Relaxed surfaces of SnCaAg2O4 (C2/c)

Miller indices refer to the conventional cell with roughly a = 13.2 Å, b = 6.7 Å, c = 5.8 Å, beta = 107.1°. A slab's termination, or an adsorbate's site, needn't be the most stable one. Unless it was free, the lattice is the bulk crystal's, which may come from another functional.

A (001) slab (8 Ag, 4 Ca, 16 O and 4 Sn atoms), relaxed in r2SCAN+rVV10:
32
Lattice="6.7437 0 0 -3.3718 6.4898 0 0 0 24.6276" pbc="T T F"
O -2.735 6.352 7.576
O 0.995 6.228 7.842
Ca 2.523 0.951 8.12
Ag 4.255 4.381 8.24
Sn 5.897 0.895 8.371
Ag 0.825 4.318 8.496
O 4.447 2.321 8.564
O 0.673 2.304 8.934
O 2.353 0.601 10.399
O 6.016 0.564 10.391
Ca 4.174 1.954 10.88
Sn 0.836 1.838 10.971
Ag -0.842 5.137 11.023
Ag 2.454 5.079 11.022
O 2.322 3.102 11.527
O -0.681 3.147 11.641
O 0.681 1.286 12.987
O 4.421 1.331 13.101
Ag -2.53 5.786 13.605
Ag 0.917 5.844 13.606
Ca 2.57 2.479 13.747
Sn -0.836 2.595 13.657
O 4.391 3.832 14.229
O 0.728 3.869 14.237
O -0.673 2.129 15.694
Ag 5.919 0.115 16.132
O 2.297 2.112 16.064
Sn 0.847 3.538 16.257
Ag 2.489 0.052 16.388
Ca 4.221 3.482 16.507
O 2.377 4.695 16.785
O -0.637 4.571 17.051

A (11-1) slab (12 Ag, 6 Ca, 24 O and 6 Sn atoms), relaxed in r2SCAN+rVV10:
48
Lattice="7.3135 0 0 -2.893 7.6136 0 0 0 27.3393" pbc="T T F"
O 4.832 6.44 7.611
Ca 2.892 5.22 7.772
Ag -0.784 5.362 8.093
O 0.922 4.26 8.246
O 1.791 1.352 8.82
Sn 0.091 0.235 8.974
O 2.59 7.12 8.972
Ag 3.633 0.418 9.074
O 3.198 4.007 9.659
Sn 1.351 3.105 9.833
O -0.476 2.028 9.91
Ag 4.998 3.031 9.906
O -2.53 6.949 10.738
Ca 2.767 5.879 10.979
Ag -0.862 5.794 11.054
O 0.828 4.611 11.246
O 1.781 2.26 11.755
Ca -0.251 1.058 12.083
Ag 3.429 1.052 12.138
O 2.203 7.526 12.5
Sn 1.277 3.786 13.108
O 3.091 4.84 13.068
Ag 4.942 3.879 13.185
O -0.556 2.925 13.336
O 4.49 7.411 14.004
Ag -1.008 6.458 14.154
Sn 2.657 6.551 14.231
O 0.843 5.496 14.272
O 1.731 2.811 14.839
Ag 3.398 1.671 15.201
Ca -0.236 1.665 15.256
O 5.046 0.463 15.584
O 3.106 5.725 16.094
Ag 4.796 4.542 16.285
Ca 1.167 4.458 16.36
O -0.85 3.388 16.601
O -0.01 0.696 17.43
Ag -1.064 7.305 17.433
Sn 2.583 7.232 17.506
O 0.735 6.33 17.68
Ag 3.193 2.305 18.266
Sn -0.578 2.488 18.365
O 1.344 3.217 18.367
O 5.036 1.371 18.519
O 3.011 6.076 19.093
Ag 4.718 4.975 19.247
Ca 1.042 5.117 19.567
O -0.899 3.897 19.728

A (22-1) slab (16 Ag, 8 Ca, 32 O and 8 Sn atoms), relaxed in r2SCAN+rVV10:
64
Lattice="7.3135 0 0 -1.5817 11.8635 0 0 0 24.8994" pbc="T T F"
O 3.415 2.846 7.701
O 4.969 6.174 7.74
O 0.147 11.644 7.742
O -1.084 8.925 7.974
Ca 1.513 2.008 8.195
Ca 3.121 4.912 8.253
Ag 4.979 1.85 8.431
Ag 2.022 10.909 8.351
Ag 6.61 5.239 8.549
Sn 4.519 7.932 8.487
Ag 0.78 8.129 8.474
Sn 5.861 10.845 8.522
O 3.963 10.006 8.622
O 2.623 7.258 8.721
O 6.784 0.913 8.988
O 0.962 4.151 9.053
O 4.781 7.813 10.465
O -1.155 10.822 10.53
O 1.743 1.843 10.558
O 3.187 4.64 10.567
Sn 1.364 3.875 11.032
Ca 2.773 6.813 11.04
Sn -0.076 0.953 11.053
Ag 3.61 1.024 11.064
Ag 4.999 3.807 11.061
Ca 4.036 9.864 11.08
Ag -0.875 6.808 11.172
Ag 0.48 9.77 11.261
O 6.849 2.947 11.498
O 5.431 0.199 11.603
O 0.815 5.771 11.795
O 2.182 8.853 11.898
O 0.44 0.679 13.001
O 1.808 3.761 13.105
O 4.505 9.333 13.296
O 3.087 6.585 13.401
Ag 0.561 11.626 13.638
Ag 3.498 2.725 13.728
Ag 4.938 5.725 13.839
Ag -0.988 8.508 13.835
Sn 2.699 8.58 13.846
Ca 4.318 11.532 13.82
Ca -0.15 2.719 13.86
Sn 1.259 5.658 13.867
O -0.565 4.893 14.332
O 0.879 7.689 14.342
O 5.156 1.72 14.435
O 2.196 10.574 14.37
O 1.66 5.382 15.846
O 3.152 8.619 15.911
O -0.001 2.274 16.179
O 4.391 11.39 16.278
Ag 1.843 1.403 16.425
Sn 5.417 1.6 16.413
Ag 3.326 4.293 16.35
Sn 2.494 10.551 16.377
Ag 4.957 7.682 16.469
Ag -0.981 10.486 16.548
Ca -0.498 4.62 16.646
Ca 1.11 7.525 16.704
O 3.706 0.607 16.925
O 4.967 3.358 17.159
O -0.792 6.686 17.199
O 0.894 9.751 17.157

A (22-3) slab (28 Ag, 14 Ca, 56 O and 14 Sn atoms), relaxed in r2SCAN+rVV10:
112
Lattice="7.3135 0 0 -2.6769 19.8648 0 0 0 26.5757" pbc="T T F"
O 2.875 19.163 7.303
Ca 2.856 5.029 7.532
O 1.682 0.985 7.662
O 4.814 6.2 7.651
Sn 7.261 0.035 7.833
O 0.895 3.923 7.8
Ag 3.672 0.139 7.903
Ag 6.506 5.049 7.896
O 3.186 3.42 9.105
O 2.589 6.575 9.129
Ca 2.85 17.351 9.09
O -2.354 18.422 9.073
O 6.83 1.473 9.175
Sn 1.355 2.526 9.152
Ca -0.033 12.387 9.156
Ag 4.987 2.458 9.333
Sn 4.515 7.293 9.289
O 1.931 13.457 9.306
O 1.031 16.188 9.286
Ag 0.753 7.456 9.438
O -1.093 8.373 9.416
O 5.334 11.269 9.373
Ag -0.588 17.379 9.353
Ag 3.616 12.348 9.491
O 3.944 8.81 10.593
Sn 1.464 14.818 10.721
O 1.852 1.245 10.772
O 0.843 3.662 10.837
Ca 2.76 4.973 10.834
O 4.778 6.013 10.813
Ag 2.118 9.823 10.788
Sn 5.771 9.91 10.764
O 0.304 10.783 10.758
O -0.4 13.917 10.762
Ag 6.454 4.845 10.899
O 3.318 15.916 10.912
Ca 4.529 19.726 10.943
Ag 0.852 19.856 10.893
Ag 5.122 14.882 10.956
O 2.508 18.644 10.963
O 1.902 13.59 12.32
O 1.07 16.263 12.305
O 6.776 1.516 12.447
O 5.236 11.101 12.437
Ca -0.049 12.365 12.436
Ag 3.572 12.388 12.427
Sn 1.287 2.42 12.451
Ag 4.957 2.489 12.523
Ca 4.201 7.44 12.488
O -1.118 8.679 12.48
Ag -0.777 17.181 12.454
Sn 2.883 17.242 12.465
O 4.723 18.145 12.512
O 3.1 3.466 12.63
Ag 0.545 7.449 12.575
O 2.204 6.237 12.677
O 1.73 1.071 13.899
O 0.834 3.842 13.946
Ag 0.712 19.724 14.001
Ag 6.291 4.819 14.053
Sn 2.647 4.888 14.125
O 4.471 5.792 14.128
O 3.848 9.028 14.063
Sn 5.688 9.93 14.11
Ag 2.034 9.991 14.121
Ca 1.306 14.808 14.139
Ag 4.998 14.785 14.148
O 3.334 16.071 14.138
O 2.375 18.494 14.095
Ca 4.37 19.732 14.088
O 0.187 10.909 14.27
O -0.645 13.583 14.256
Ca 4.041 7.446 15.633
O 6.063 8.529 15.613
Ag 3.449 12.291 15.619
Ca 1.174 2.334 15.741
Ag 4.793 2.463 15.677
O 3.091 3.646 15.739
Ag 0.405 7.316 15.683
O 5.253 11.257 15.664
O 6.469 1.295 15.763
O 2.082 6.063 15.804
O 1.657 13.256 15.814
O 0.953 16.39 15.818
Ag -0.861 17.349 15.788
Sn 2.8 17.262 15.812
Sn -0.207 12.355 15.854
O 4.626 18.362 15.982
Ag 4.955 14.824 17.085
Ag 0.504 19.717 17.138
Ag 6.261 4.85 17.243
Ag 1.845 9.794 17.223
O 3.236 15.904 17.203
O 2.35 18.799 17.159
Sn 6.732 0.015 17.287
O 0.226 10.984 17.289
O -0.674 13.716 17.27
O 1.345 0.733 17.446
Sn 2.579 4.782 17.423
O 4.417 5.835 17.401
Ca 1.29 14.786 17.42
O 0.748 3.887 17.471
O 3.611 8.751 17.503
Ca 5.72 9.822 17.486
Ag 4.741 2.259 18.679
Ag 0.262 7.168 18.672
Sn 3.986 7.273 18.743
O 3.039 3.384 18.776
O 6.434 1.107 18.924
O 2.252 6.323 18.913
Ca 1.078 2.279 19.044
O 5.696 8.01 19.272
